Relaxed crystal structures

Ni2C6P2O9 (P-43m), relaxed in r2SCAN+rVV10:
{"group": "P-43m", "cell": {"a": 8.778}, "sites": [["Ni", "4e", 0.2549, 0.2549, 0.2549], ["C", "12i", 0.2095, 0.2095, 0.4475], ["P", "4e", 0.117, 0.117, 0.117], ["O", "6f", 0.2017, 0, 0], ["O", "12i", 0.1782, 0.1782, 0.5697]]}

CO (Pnma), relaxed in HSE06+D3:
{"group": "Pnma", "cell": {"a": 7.69, "b": 5.847, "c": 4.014}, "sites": [["C", "4c", 0.1111, 0.25, 0.0535], ["O", "4c", 0.2283, 0.25, 0.8868]]}

P4O7 (P21/c), relaxed in r2SCAN+rVV10:
{"group": "P2_1/c", "cell": {"a": 6.62, "b": 9.667, "c": 10.916, "beta": 119.33}, "sites": [["P", "4e", 0.0183, 0.2099, 0.0178], ["P", "4e", 0.2121, 0.6052, 0.8827], ["P", "4e", 0.3551, 0.6026, 0.1783], ["P", "4e", 0.4663, 0.6601, 0.5521], ["O", "4e", 0.0141, 0.1818, 0.6383], ["O", "4e", 0.107, 0.6848, 0.1188], ["O", "4e", 0.1797, 0.5193, 0.7652], ["O", "4e", 0.2022, 0.6125, 0.5088], ["O", "4e", 0.3008, 0.5249, 0.0273], ["O", "4e", 0.3975, 0.7253, 0.9209], ["O", "4e", 0.4816, 0.2298, 0.3216]]}

CO2 (R-3c), relaxed in r2SCAN:
{"group": "R-3c", "cell": {"a": 9.95, "c": 12.32}, "sites": [["C", "6b", 0, 0, 0], ["C", "18e", 0.2542, 0, 0.25], ["O", "12c", 0, 0, 0.0942], ["O", "36f", 0.0172, 0.4745, 0.8798]]}

P4O6 (I-43m), relaxed in r2SCAN+rVV10:
{"group": "I-43m", "cell": {"a": 7.125}, "sites": [["P", "8c", 0.1459, 0.1459, 0.1459], ["O", "12e", 0.2504, 0, 0]]}

P4O8 (C2/c), relaxed in r2SCAN+rVV10:
{"group": "C2/c", "cell": {"a": 9.566, "b": 10.094, "c": 6.623, "beta": 97.73}, "sites": [["P", "8f", 0.0375, 0.1822, 0.04], ["P", "8f", 0.1438, 0.3862, 0.3281], ["O", "4e", 0, 0.115, 0.25], ["O", "4e", 0, 0.4654, 0.25], ["O", "8f", 0.0971, 0.2924, 0.4984], ["O", "8f", 0.1607, 0.2905, 0.1444], ["O", "8f", 0.2383, 0.0271, 0.6055]]}

P4O6 (P21/m), relaxed in HSE06+D3:
{"group": "P2_1/m", "cell": {"a": 6.159, "b": 7.77, "c": 6.609, "beta": 109.13}, "sites": [["P", "2e", 0.1602, 0.25, 0.3677], ["P", "2e", 0.7542, 0.25, 0.5114], ["P", "4f", 0.2566, 0.5613, 0.8777], ["O", "2e", 0.0338, 0.25, 0.5507], ["O", "2e", 0.6707, 0.25, 0.0114], ["O", "4f", 0.0242, 0.0885, 0.2197], ["O", "4f", 0.3209, 0.5883, 0.658]]}
